Relaxed surfaces of V13S24 (C2/m)

Miller indices refer to the conventional cell with roughly a = 11.6 Å, b = 6.7 Å, c = 17.2 Å, beta = 90.6°. A slab's termination, or an adsorbate's site, needn't be the most stable one. Unless it was free, the lattice is the bulk crystal's, which may come from another functional.

A (10-2) slab (96 S and 52 V atoms, net moment 68 μB), relaxed in r2SCAN with the first 52 atoms held:
148
Lattice="6.6932 0 0 0 28.5389 0 0 0 28.0824" pbc="T T F"
S 0 2.32 11.523
V 1.523 0.538 11.609
V 5.17 0.538 11.609
V 0 6.898 12.362
S 0 19.466 12.408
S 3.347 19.464 12.421
S 1.713 5.18 12.489
S 4.98 5.18 12.489
S 1.634 8.601 12.52
S 5.06 8.601 12.52
V 1.673 21.16 12.505
V 5.02 21.16 12.505
V 3.347 6.883 12.648
S 0 22.856 12.588
S 3.347 22.854 12.601
V 1.823 13.243 13.4
V 4.87 13.243 13.4
S 3.347 11.461 13.486
S 0 14.769 13.62
S 3.347 14.941 13.647
S 1.683 25.749 13.635
S 5.01 25.749 13.635
S 0 11.601 13.708
V 3.347 27.425 13.741
S 1.655 0.613 13.836
S 5.038 0.613 13.836
V 0 27.378 13.783
V 0 9.187 14.246
S 1.655 17.762 14.656
S 5.038 17.762 14.656
V 0 19.536 14.709
S 3.347 3.434 14.845
S 0 6.774 14.784
V 3.347 19.489 14.751
S 0 3.606 14.873
S 1.683 21.165 14.857
S 5.01 21.165 14.857
S 3.347 6.914 15.006
V 1.823 5.132 15.092
V 4.87 5.132 15.092
V 3.347 11.492 15.845
S 0 24.058 15.904
S 3.347 24.06 15.891
S 1.634 9.774 15.972
S 5.06 9.774 15.972
S 1.713 13.195 16.003
S 4.98 13.195 16.003
V 1.673 25.754 15.988
V 5.02 25.754 15.988
V 0 11.477 16.131
S 0 27.448 16.084
S 3.347 27.45 16.071
S 1.681 11.69 7.357
S 5.012 11.69 7.357
S 0 25.915 7.463
S 3.347 26.052 7.645
S 1.645 8.631 7.707
S 5.049 8.631 7.707
S 3.347 22.787 7.868
S 0 22.956 7.853
V 3.347 10.236 8.043
V 0 10.361 8.007
V 1.824 24.471 8.217
V 4.87 24.471 8.217
S 0 17.895 8.526
S 3.347 17.998 8.534
S 1.618 0.696 8.797
S 5.075 0.696 8.797
S 0 14.92 8.896
S 3.347 14.883 8.877
S 1.741 3.987 8.978
S 4.952 3.987 8.978
V 0 27.634 8.963
V 3.347 2.322 9.126
V 1.725 16.559 9.207
V 4.968 16.559 9.207
V 0 2.441 9.306
S 0 6.813 9.984
V 1.495 8.565 10.075
V 5.199 8.565 10.075
S 1.661 21.093 10.132
S 5.033 21.093 10.132
S 3.347 6.99 10.222
S 3.347 10.23 10.208
S 0 10.398 10.223
V 0 22.733 10.298
V 3.347 22.696 10.326
S 1.696 24.536 10.364
S 4.998 24.536 10.364
V 3.347 4.613 10.768
S 1.692 13.147 11.133
S 5.002 13.147 11.133
V 0 14.783 11.323
V 3.347 14.839 11.304
S 0 27.319 11.274
S 3.347 27.57 11.35
S 3.347 2.191 11.406
S 1.668 16.597 11.377
S 5.026 16.597 11.377
S 0 16.032 16.797
S 3.347 16.092 16.87
V 1.6 17.864 16.918
V 5.093 17.864 16.918
S 1.667 1.778 17.111
S 5.027 1.778 17.111
S 3.347 19.409 17.131
S 0 19.511 17.145
V 3.347 3.537 17.188
V 0 3.592 17.168
S 1.691 5.227 17.36
S 5.002 5.227 17.36
V 3.347 13.715 17.73
S 1.683 22.38 18.138
S 5.01 22.38 18.138
V 0 24.202 18.188
V 3.347 24.195 18.171
S 0 7.974 18.266
S 3.347 8.142 18.282
S 3.347 11.375 18.274
V 1.492 9.806 18.418
V 5.201 9.806 18.418
S 1.674 25.827 18.359
S 5.019 25.827 18.359
S 0 11.563 18.51
V 0 15.967 18.954
V 3.347 16.19 19.059
V 1.72 1.811 19.281
V 4.973 1.811 19.281
S 1.617 17.65 19.418
S 5.076 17.65 19.418
S 1.772 14.485 19.465
S 4.922 14.485 19.465
S 0 3.452 19.597
S 3.347 3.484 19.613
S 3.347 0.374 19.95
S 0 0.468 19.957
V 1.727 22.423 20.299
V 4.967 22.423 20.299
V 3.347 8.132 20.446
V 0 8.007 20.483
S 0 24.055 20.619
S 3.347 24.101 20.628
S 1.645 9.736 20.785
S 5.049 9.736 20.785
S 3.347 20.989 20.98
S 0 21.079 20.963
S 1.682 6.676 21.128
S 5.012 6.676 21.128

A (111) slab (48 S and 26 V atoms, net moment 34 μB), relaxed in r2SCAN with the first 27 atoms held:
74
Lattice="6.6659 0 0 3.085 18.2399 0 0 0 25.1879" pbc="T T F"
S 1.972 2.102 10.647
V 0.707 4.166 10.583
V 6.574 1.135 10.909
S 5.292 2.962 10.914
S 4.264 17.104 11.042
S 3.54 13.758 11.538
V 8.953 15.755 11.457
S 7.773 17.874 11.464
V 8.259 12.471 11.761
S 6.876 14.679 11.809
S 2.742 10.568 11.972
S 1.888 7.437 12.436
V 7.318 9.411 12.359
S 6.177 11.471 12.368
V 6.501 6.288 12.826
S 5.273 8.294 12.752
S 1.062 4.283 12.9
S 4.448 5.14 13.216
S 6.825 1.106 13.284
V 5.683 3.165 13.293
S 3.594 2.008 13.68
S 9.21 16.137 13.843
V 4.743 0.106 13.891
S 5.88 17.058 14.113
S 8.314 12.942 14.188
V 7.134 15.062 14.194
S 5.156 13.713 14.61
S 3.913 6.321 6.894
S 2.39 9.898 7.054
S 3.322 3.034 7.375
V 2.777 7.95 7.733
S 7.544 6.886 7.856
V 2.292 4.913 8.04
S 6.968 3.828 8.19
S 5.791 18.012 8.195
S 6.305 0.727 8.498
V 1.675 1.946 8.481
S 4.919 14.95 8.562
S 4.329 11.691 8.943
V 3.865 16.988 8.908
S 8.565 15.609 9.031
V 3.198 13.479 9.402
S 7.79 12.442 9.459
V 2.415 10.514 9.62
S 3.498 8.336 9.747
S 6.99 9.302 10.017
V 6.443 16.366 10.003
S 2.762 5.22 10.176
V 1.336 7.218 10.25
S 6.023 6.084 10.509
S 7.8 9.662 14.717
V 6.43 11.535 14.744
V 5.824 8.526 14.92
S 4.384 10.508 15.007
S 6.795 6.432 15.181
S 3.663 7.393 15.413
V 4.706 5.174 15.513
V 2.98 14.478 15.625
S 6.017 3.303 15.731
V 3.966 2.226 15.86
S 5.236 0.212 16.151
S 2.84 4.106 16.258
V 6.259 17.308 16.272
S 7.529 15.23 16.624
V 5.553 13.844 16.757
S 2.349 0.968 17.009
S 6.804 11.934 17.136
S 4.477 15.887 17.06
V 4.761 10.873 17.186
S 6.2 8.847 17.333
V 4.31 7.813 17.445
S 3.574 12.864 17.451
S 4.687 5.896 18.179
S 3.158 9.484 18.258

A (111) slab (48 S and 26 V atoms, net moment 34 μB), relaxed in r2SCAN with the first 29 atoms held:
74
Lattice="6.6659 0 0 3.085 18.2399 0 0 0 25.1175" pbc="T T F"
S 1.382 1.522 10.536
S 6.901 15.646 10.611
V 4.953 14.358 10.833
S 3.571 16.567 10.881
S 6.102 12.456 11.044
V 4.013 11.299 11.431
S 2.871 13.359 11.441
S 5.248 9.324 11.508
S 1.968 10.181 11.824
V 3.195 8.176 11.898
S 4.423 6.171 11.972
S 7.808 7.028 12.288
S 3.519 2.994 12.356
V 2.378 5.053 12.365
S 6.954 3.896 12.752
S 5.905 18.025 12.915
V 1.437 1.994 12.963
S 6.156 0.706 13.186
S 5.008 14.83 13.26
V 3.828 16.949 13.267
S 8.517 15.601 13.682
S 4.404 11.502 13.81
V 3.122 13.33 13.815
V 2.323 10.299 14.141
S 7.724 12.363 14.077
S 3.573 8.368 14.243
V 1.515 7.232 14.634
S 6.944 9.232 14.576
V 6.391 16.352 14.634
S 5.182 4.54 6.007
S 6.159 1.373 7.191
V 4.971 3.208 7.505
S 2.91 2.419 7.607
S 8.314 16.684 7.719
S 7.426 13.398 7.786
V 4.119 0.434 8.044
S 5.234 17.397 8.135
S 6.517 10.268 8.252
V 6.488 15.298 8.479
S 4.417 14.201 8.569
S 5.791 7.19 8.684
V 5.738 12.294 8.852
S 3.673 11.103 9.037
V 3.133 18.185 9.144
V 4.864 9.106 9.355
S 5.321 4.092 9.497
S 2.797 8.034 9.506
V 4.102 6.17 9.788
S 2.085 4.922 9.883
V 3.247 2.973 10.009
S 4.583 0.721 10.185
V 5.63 17.654 10.577
S 2.875 5.263 14.643
V 0.886 4.171 14.966
S 6.134 6.138 15.054
S 1.982 2.063 15.173
V 6.601 0.862 15.447
S 5.427 2.985 15.448
S 4.242 17.026 15.68
V 8.883 15.648 15.838
S 7.808 17.678 16.122
V 8.082 12.614 16.227
S 3.458 13.722 16.208
S 6.924 14.66 16.484
S 2.659 10.606 16.553
V 7.324 9.405 16.742
S 2.015 7.515 16.996
V 6.674 6.406 17.175
S 1.406 4.433 17.326
S 6.477 11.452 17.332
V 6.163 3.358 17.458
S 5.708 8.288 17.901
S 6.527 1.383 18.073
S 5.04 4.99 18.312

A (112) slab (72 S and 39 V atoms, net moment 51 μB), relaxed in r2SCAN with the first 43 atoms held:
111
Lattice="6.6659 0 0 -0.2205 20.8583 0 0 0 28.6701" pbc="T T F"
S 6.058 0.341 11.676
S 1.711 18.808 11.82
V 3.792 20.056 11.816
V 4.821 2.286 12.145
S 0.213 3.485 12.065
S 2.763 1.087 12.224
V 5.628 5.375 12.474
S 1.044 6.622 12.469
S 3.583 4.231 12.613
S 1.648 9.978 12.812
S 4.364 7.383 12.953
V 6.428 8.385 12.954
S 2.544 13.152 13.317
S 5.156 10.611 13.422
V 0.468 12.022 13.374
S 3.244 16.395 13.619
S 5.88 13.969 13.82
V 1.162 15.271 13.943
S 4.147 19.561 14.082
S 0.013 17.162 14.238
V 2.102 18.379 14.169
V 3.14 0.657 14.537
S 5.193 1.868 14.462
V 3.03 11.087 14.537
S 0.867 20.305 14.612
S 6.048 5.012 14.836
V 3.958 3.794 14.906
S 1.913 2.612 14.992
V 4.898 6.903 15.132
S 0.18 8.204 15.254
S 2.817 5.779 15.455
V 5.592 10.152 15.7
S 0.904 11.562 15.653
S 3.516 9.021 15.757
V 6.298 13.788 16.121
S 1.697 14.79 16.122
S 4.413 12.195 16.263
S 2.477 17.942 16.461
S 5.017 15.551 16.605
V 0.432 16.799 16.601
S 3.518 0.227 16.85
V 1.24 19.887 16.93
S 5.848 18.688 17.009
S 0.734 4.873 5.984
S 3.323 7.114 6.833
S 4.17 10.178 7.312
V 1.512 6.075 7.409
S 0.216 7.778 7.825
V 2.388 8.912 7.995
S 4.916 13.418 7.953
S 1.088 10.806 8.132
V 3.173 11.818 8.395
S 5.817 16.423 8.386
S 6.318 19.695 8.476
S 1.913 13.935 8.557
S 0.729 1.959 8.774
V 3.875 15.3 8.874
S 2.668 17.258 8.965
V 4.716 18.334 9.273
S 1.677 5.061 9.394
S 3.472 20.339 9.41
V 5.702 0.707 9.545
V 6.434 14.382 9.679
S 4.383 2.609 9.77
V 6.428 3.657 9.912
S 5.281 5.726 10.132
S 2.712 8.343 10.075
V 0.535 7.092 10.227
V 1.485 10.389 10.417
S 3.585 11.477 10.533
S 6.123 9.07 10.677
V 2.264 13.411 10.938
S 0.158 12.326 10.962
S 4.292 14.814 10.974
S 1.082 15.466 11.443
V 2.955 17.001 11.38
S 5.091 18.02 11.404
S 0.163 1.007 17.32
V 2.308 2.166 17.251
S 4.361 3.352 17.281
S 0.959 4.146 17.641
S 4.97 6.701 17.626
V 3.093 5.159 17.702
S 1.762 7.361 18.082
V 3.796 8.771 18.116
S 5.905 9.868 18.141
S -0.138 13.265 18.499
S 2.493 10.727 18.57
V 4.592 11.817 18.718
V 5.485 15.346 18.761
S 0.856 16.413 18.928
V 6.187 18.31 19.153
S 1.552 19.562 19.306
V 6.265 7.776 19.392
S 3.573 13.942 19.357
V 0.543 0.729 19.458
S 2.575 1.796 19.649
V 1.255 3.712 19.77
S 4.506 17.041 19.909
S 3.29 4.89 20.128
V 2.156 6.89 20.185
S 5.39 20.151 20.229
S 6.215 2.466 20.522
S 4.134 8.193 20.506
S 0.248 5.724 20.652
V 2.862 10.227 20.689
S 4.996 11.276 21.021
S 1.085 8.716 21.147
V 3.639 12.973 21.365
S 1.81 11.892 21.857
S 4.315 14.187 22.828

A (20-3) slab (72 S and 39 V atoms, net moment 51 μB), relaxed in r2SCAN with the first 37 atoms held:
111
Lattice="6.6932 0 0 -3.3466 24.1972 0 0 0 25.6692" pbc="T T F"
S 3.347 10.449 11.388
S 0 18.525 11.473
S 3.347 18.521 11.486
S 3.347 2.309 11.577
S 0 2.476 11.629
S 0 10.555 11.628
V 1.823 12.224 11.559
V 4.87 12.224 11.559
V 0 8.089 11.813
V -1.673 20.188 11.813
V 1.673 20.188 11.813
S 0 5.623 11.998
S 0 13.703 11.996
S 3.347 13.869 12.049
V 1.823 3.954 12.066
V 4.87 3.954 12.066
S 0 21.854 12.14
S 3.347 5.729 12.238
S 3.347 21.85 12.153
S -1.655 16.515 13.453
S 1.655 16.515 13.453
S 1.664 0.369 13.592
S 5.03 0.369 13.592
S 1.634 8.421 13.605
S 5.06 8.421 13.605
V 3.347 10.139 13.726
V 3.347 18.211 13.796
V 0 18.263 13.761
V 0 2.012 13.938
V 3.347 1.96 13.973
V 0 10.083 14.007
S 1.713 11.802 14.129
S 4.98 11.802 14.129
S -1.683 19.854 14.141
S 1.683 19.854 14.141
S 1.692 3.708 14.281
S 5.002 3.708 14.281
S 0 6.306 7.211
S 3.347 9.271 7.162
S 0 9.509 7.309
S 0 14.5 7.336
S 3.347 14.464 7.313
S 3.347 6.224 7.362
S 0 17.496 7.395
S 3.347 17.601 7.413
S 3.347 22.653 7.475
S 0 22.808 7.5
S 3.347 1.624 7.581
V 1.564 7.962 7.749
V 5.13 7.962 7.749
S 0 1.695 7.779
V -1.727 16.08 7.876
V 1.727 16.08 7.876
V 1.533 0.057 8.091
V 5.16 0.057 8.091
V 3.347 3.93 8.052
S -1.688 12.413 9.298
S 1.688 12.413 9.298
S -1.665 20.536 9.441
S 1.665 20.536 9.441
S 1.703 4.364 9.575
S 4.99 4.364 9.575
V 0 6.027 9.572
V 0 14.018 9.718
V 3.347 14.07 9.705
V 3.347 6.156 9.845
V 0 22.124 9.865
V 3.347 22.099 9.892
S 1.643 7.817 10.02
S 5.05 7.817 10.02
S -1.669 15.807 10.028
S 1.669 15.807 10.028
S -1.692 23.912 10.214
S 1.692 23.912 10.214
S 0 14.505 15.32
S 3.347 14.552 15.403
S 0 6.298 15.611
S 3.347 6.465 15.649
S 0 22.595 15.578
S 3.347 22.555 15.562
V -1.596 16.304 15.706
V 1.596 16.304 15.706
V 1.603 0.159 15.888
V 5.091 0.159 15.888
V 3.347 12.066 15.912
V 1.492 8.09 16.028
V 5.201 8.09 16.028
S 3.347 9.667 16.112
S 3.347 17.804 16.139
S 0 17.909 16.17
S 3.347 1.713 16.285
S 0 1.797 16.298
S 0 9.816 16.375
V 0 14.122 17.444
V 3.347 14.321 17.58
S 1.771 12.579 17.739
S 4.922 12.579 17.739
V 0 22.324 17.714
V 3.347 22.28 17.727
V 0 6.013 17.809
V 3.347 6.139 17.79
S -1.617 15.719 18.145
S 1.617 15.719 18.145
S -1.671 20.829 18.187
S 1.671 20.829 18.187
S 1.681 4.6 18.255
S 5.012 4.6 18.255
S -1.685 23.894 18.282
S 1.685 23.894 18.282
S 1.646 7.678 18.36
S 5.048 7.678 18.36

A (22-3) slab (120 S and 65 V atoms, net moment 83 μB), relaxed in r2SCAN with the first 64 atoms held:
185
Lattice="6.6659 0 0 -3.966 38.4683 0 0 0 28.0846" pbc="T T F"
V -3.929 38.326 11.724
S 3.791 2.612 12.549
S 2.795 5.923 12.477
S 1.932 9.126 12.469
S 1.088 12.294 12.539
S 3.263 28.374 12.497
S 2.432 31.537 12.53
S 0.223 15.47 12.579
S -0.544 18.706 12.629
S -1.565 21.876 12.61
S -2.308 25.129 12.628
S 1.583 34.697 12.564
S 0.673 37.833 12.596
V 2.975 23.082 12.745
S 6.125 5.083 12.941
S 5.277 8.331 12.894
S 4.368 11.466 12.926
S 1.593 21.034 12.862
S 0.849 24.287 12.88
S -0.172 27.457 12.861
S -0.938 30.693 12.911
S 0.455 1.772 13.013
S 3.518 14.626 12.96
S 2.687 17.79 12.993
S -1.803 33.87 12.951
S -2.647 37.038 13.021
V 3.213 7.837 13.766
V 4.049 4.577 13.954
V 2.323 10.96 13.997
V 1.46 14.106 14.042
V -2.253 27.186 13.999
V -2.983 30.252 13.975
V 2.81 33.34 14.042
V 5.174 1.025 14.086
V 0.598 17.251 14.087
V -1.128 23.634 14.131
V 1.938 36.428 14.109
V -0.293 20.374 14.319
S 0.233 10.422 15.092
S -0.598 13.586 15.125
S 3.461 23.129 15.143
S 2.465 26.44 15.071
S 1.601 29.642 15.064
S 0.757 32.81 15.133
S 3.092 0.754 15.224
S 2.071 3.925 15.205
S 1.328 7.177 15.223
S -1.447 16.745 15.159
S 4.309 19.881 15.191
S -0.107 35.987 15.174
V -0.055 5.13 15.34
S 5.229 3.083 15.456
S 4.485 6.335 15.474
S 3.464 9.506 15.456
S 2.697 12.741 15.505
S 1.833 15.918 15.546
S -0.871 25.6 15.536
S -1.719 28.848 15.489
S -2.628 31.983 15.52
S 0.989 19.086 15.615
S 0.125 22.289 15.608
S -3.478 35.143 15.554
S 2.357 38.306 15.587
V 2.883 28.354 16.36
S -0.287 3.556 7.341
S 5.82 6.777 7.334
S 0.635 25.978 7.284
S -1.161 32.358 7.333
S 5.05 9.958 7.394
S 4.172 13.13 7.426
S 3.222 16.261 7.361
S 2.522 19.551 7.425
S 1.697 22.668 7.445
S -0.239 29.174 7.416
V 0.49 20.686 7.512
S -1.997 35.712 7.485
S 2.799 2.394 7.857
V 0.842 2.454 8.805
V -0.268 5.274 8.904
V 4.561 11.517 8.928
V 1.112 24.549 8.918
V 0.199 27.526 8.92
V -0.75 30.811 8.935
V 5.47 8.317 8.954
V 3.697 14.74 9.009
V 2.928 17.707 9.028
V -1.487 33.859 8.983
V 2.26 21.117 9.185
V -2.2 36.854 9.281
S -0.829 23.855 9.769
S 5.595 1.384 9.917
S 3.534 7.826 9.878
S 2.681 11.003 9.915
S 0.207 20.568 9.89
S -1.709 27.031 9.865
S -2.632 30.217 9.898
S 3.22 33.399 9.92
S 4.545 4.628 9.999
S 1.811 14.157 9.954
S 0.967 17.323 9.953
S 2.424 36.583 10.013
S 1.946 0.51 10.131
V 3.453 2.485 10.126
S 0.214 7.097 10.311
S -0.66 10.236 10.272
S 5.128 13.366 10.3
S 3.553 19.634 10.342
S 2.579 23.127 10.335
S 1.667 26.332 10.292
S 0.679 29.44 10.258
S -0.12 32.565 10.324
S 1.255 3.962 10.357
S 4.323 16.493 10.382
S -0.903 35.646 10.517
V -0.341 25.635 11.274
V 3.998 9.642 11.437
V 0.394 22.559 11.357
V 5.885 3.155 11.517
V 4.788 6.59 11.484
V 3.111 12.818 11.539
V 2.251 15.944 11.517
V 1.509 19.001 11.542
V -1.315 28.901 11.465
V -2.205 32.044 11.475
V -3.049 35.132 11.562
V 0.678 12.243 16.533
V 2.002 31.547 16.53
V 1.42 9.178 16.561
V -0.198 15.402 16.555
V -1.075 18.544 16.647
V -1.87 21.633 16.589
V 3.695 25.058 16.575
V 1.151 34.64 16.608
V 0.266 37.8 16.616
V 2.513 5.682 16.727
V 3.261 2.596 16.801
S -0.148 31.032 17.558
S 0.373 5.21 17.736
S 5.272 11.656 17.689
S 1.662 24.25 17.729
S 1.215 1.947 17.772
S -0.529 8.475 17.761
S 4.457 14.824 17.777
S 3.584 17.966 17.812
S 2.706 21.112 17.765
S -0.92 34.128 17.767
S -1.738 37.257 17.808
V -0.536 25.728 17.958
S 0.973 27.704 17.952
S 1.959 10.88 18.118
S 1.102 14.024 18.121
S -1.627 23.584 18.088
S 3.192 30.095 18.075
S 4.61 1.195 18.214
S 2.787 7.654 18.17
S 0.243 17.194 18.179
S -0.622 20.38 18.204
S -2.676 26.829 18.169
S 2.406 33.288 18.168
S 1.572 36.475 18.191
S 3.738 4.369 18.305
V 1.149 29.829 18.806
V 0.018 10.427 19.047
V 2.678 0.73 19.129
V 0.901 7.22 19.141
V -0.774 13.408 19.055
V 4.111 19.896 19.12
V 0.456 32.789 19.078
V 1.793 3.71 19.157
V -1.636 16.663 19.165
V 3.184 22.933 19.18
V -0.312 35.914 19.169
V 2.079 25.757 19.282
S 0.12 25.818 20.227
S 1.213 5.488 20.535
S 0.539 8.764 20.639
S -1.247 15.047 20.638
S 0.967 30.974 20.603
S -0.287 11.929 20.693
S 4.525 18.237 20.672
S 3.762 21.424 20.747
S 3.204 24.652 20.745
S 0.066 34.318 20.715
S -0.837 37.53 20.652
S 2.278 2.278 20.778

A (110) slab (48 S and 26 V atoms, net moment 34 μB), relaxed in r2SCAN with the first 33 atoms held:
74
Lattice="6.6659 0 0 -0.2754 17.2435 0 0 0 27.589" pbc="T T F"
S 4.54 1.015 11.564
S 4.423 6.744 11.607
S 1.143 7.657 11.635
S 1.058 13.283 11.638
S 1.382 1.88 11.72
S 4.404 12.382 11.658
V 2.378 5.808 12.334
V 2.323 11.347 12.354
V 2.287 17.111 12.387
S 3.519 3.852 12.979
S 0.288 4.834 13.068
S 3.573 9.548 13.063
S 0.278 10.473 13.105
S 3.54 15.243 13.097
S 0.21 16.203 13.062
V 1.593 14.093 13.717
V 1.515 8.595 13.794
V 1.437 3.097 13.872
S 2.82 0.987 14.527
S 6.156 1.946 14.492
S 2.752 6.717 14.484
S 6.123 7.642 14.526
S 2.742 12.356 14.521
S 6.177 13.337 14.61
V 0.743 0.079 15.202
V 0.707 5.843 15.235
V 0.653 11.381 15.255
S 5.292 4.807 15.931
S 1.648 15.31 15.869
S 1.972 3.906 15.951
S 1.888 9.533 15.954
S 5.273 10.446 15.982
S 5.156 16.175 16.025
S 4.561 4.519 7.183
S 4.351 10.595 7.443
S 6.061 7.147 8.269
S 6.135 1.047 8.54
V 4.864 2.894 8.483
V 4.72 8.761 8.509
S 2.874 1.969 8.697
S 2.832 7.691 8.741
S 3.13 13.324 8.753
V 4.191 5.809 9.367
V 4.144 0.178 9.595
V 3.783 11.487 9.643
S 5.029 15.499 9.942
S 2.055 4.911 10.036
S 1.885 16.24 10.144
S 1.893 10.492 10.178
S 5.383 3.955 10.315
S 5.227 9.663 10.407
V 3.195 3.147 10.8
V 0.044 0.016 10.853
V 3.145 8.552 11.037
V 3.112 14.192 11.005
V 6.583 2.855 16.591
V -0.128 8.619 16.711
V 2.979 17.161 16.738
V -0.207 14.141 16.757
S 4.344 13.191 17.203
S 1.218 6.736 17.39
S 1.144 0.934 17.477
S 1.081 12.338 17.485
S 4.655 1.656 17.684
V 5.973 5.717 17.777
S 4.671 7.355 18.044
V 5.808 11.393 18.025
V 5.535 16.972 18.031
S 6.4 3.986 18.915
S -0.136 9.606 18.938
S 0.122 15.176 18.92
S 3.534 16.038 19.012
V 4.813 14.182 19.071
S 5.14 12.388 20.195

A (023) slab (96 S and 52 V atoms, net moment 68 μB), relaxed in r2SCAN with the first 74 atoms held:
148
Lattice="11.5298 0 0 5.4465 19.9527 0 0 0 27.087" pbc="T T F"
S 4.148 1.628 11.147
S 4.131 4.9 11.128
S 9.89 4.911 11.134
S 4.131 8.171 11.117
S 9.896 8.189 11.085
S 9.859 11.506 11.101
S 3.848 11.586 11.148
S 9.701 14.961 11.131
S 9.913 1.618 11.164
S 15.466 14.921 11.199
S 15.28 18.246 11.153
S 9.669 18.317 11.195
V 8.491 9.75 11.842
V 2.686 6.449 12.029
V 8.409 13.114 12.038
V 2.723 3.24 12.097
V 8.488 3.24 12.097
V 8.462 6.502 12.06
V 2.726 9.599 12.101
V 5.446 13.217 12.097
V 8.167 16.834 12.094
V 13.961 19.931 12.135
V 2.761 0.032 12.166
V 14.013 13.319 12.157
V 13.932 16.683 12.353
S 7.063 4.863 13.031
S 12.828 4.853 13.048
S 12.753 8.117 13
S 7.142 8.187 13.042
S 6.956 11.513 12.996
S 7.045 14.848 13.047
S 1.315 1.581 13.067
S 7.086 1.57 13.061
S 12.721 11.473 13.064
S 12.564 14.928 13.094
S 12.526 18.244 13.11
S 6.761 18.263 13.078
S 4.125 3.227 14.026
S 9.896 3.216 14.02
S 4.131 6.505 13.977
S 9.896 6.487 14.009
S 4.094 9.822 13.993
S 9.613 9.902 14.04
S 3.937 13.277 14.023
S 9.516 16.562 14.045
S 15.36 19.897 14.039
S 9.701 13.237 14.091
S 15.434 16.633 14.087
S 9.595 19.887 14.056
V 2.726 8.066 14.734
V 8.451 4.765 14.921
V 14.174 11.43 14.93
V 2.723 1.557 14.99
V 8.488 1.557 14.99
V 2.697 4.818 14.952
V 8.491 7.915 14.993
V 11.211 11.533 14.99
V 8.249 11.635 15.049
V 13.932 15.15 14.986
V 8.196 18.248 15.027
V 13.972 18.301 15.058
V 8.167 14.999 15.245
S 1.298 3.179 15.923
S 7.063 3.169 15.94
S 6.988 6.433 15.892
S 12.907 6.503 15.934
S 12.721 9.829 15.888
S 12.81 13.164 15.939
S 6.956 9.789 15.956
S 6.799 13.244 15.986
S 6.761 16.56 16.002
S 12.526 16.579 15.97
S 6.768 19.839 15.953
S 12.526 19.85 15.96
S 12.65 14.973 7.371
S 9.348 9.862 7.904
S 3.501 3.231 7.971
S 9.349 3.204 7.959
S 3.476 6.534 7.963
S 9.31 6.517 7.968
S 3.631 9.814 7.974
S 9.202 19.93 7.991
S 3.731 13.126 8.112
S 14.778 19.729 8.069
S 9.412 13.327 8.172
S 9.455 16.53 8.182
V 11.12 14.901 8.926
V 14.204 11.374 9.235
V 13.995 14.478 9.236
V 8.604 4.841 9.35
V 2.845 4.879 9.329
V 8.577 8.217 9.286
V 8.529 11.374 9.342
V 2.831 1.523 9.39
V 8.563 1.654 9.396
V 2.758 8.225 9.373
V 8.327 14.969 9.442
V 8.393 18.407 9.414
V 13.794 18.547 9.558
S 12.81 16.508 10.022
S 6.86 16.68 10.025
S 1.332 3.219 10.104
S 7.059 3.261 10.123
S 7.092 6.503 10.067
S 12.819 6.473 10.088
S 12.758 9.748 10.142
S 6.989 9.758 10.057
S 6.921 13.134 10.085
S 12.535 13.075 10.114
S 6.781 19.911 10.151
S 6.953 0.087 10.269
S 4.259 4.71 16.818
S 9.876 4.839 16.936
S 15.43 15.002 16.945
S 4.152 1.536 16.964
S 9.879 1.578 16.983
S 9.736 11.616 17.002
S 4.123 11.674 16.973
S 9.669 14.992 17.03
S 9.565 18.246 17.02
S 15.369 18.276 16.999
S 9.798 8.069 17.062
S 3.848 8.241 17.065
V 2.863 6.202 17.529
V 8.33 9.781 17.645
V 2.649 3.143 17.691
V 8.38 3.274 17.697
V 8.265 6.343 17.673
V 8.129 13.376 17.745
V 13.9 16.524 17.714
V 8.054 19.908 17.738
V 8.081 16.533 17.801
V 13.813 19.871 17.758
V 14.192 10.272 17.852
V 13.984 13.376 17.852
V 5.538 9.849 18.161
S 7.202 8.22 18.905
S 7.246 11.423 18.915
S 1.88 5.021 19.018
S 12.927 11.624 18.975
S 1.862 1.593 19.128
S 7.711 1.566 19.116
S 7.456 4.82 19.096
S 13.027 14.936 19.113
S 7.348 18.233 19.119
S 13.182 18.216 19.124
S 7.31 14.888 19.183
S 4.008 9.777 19.716
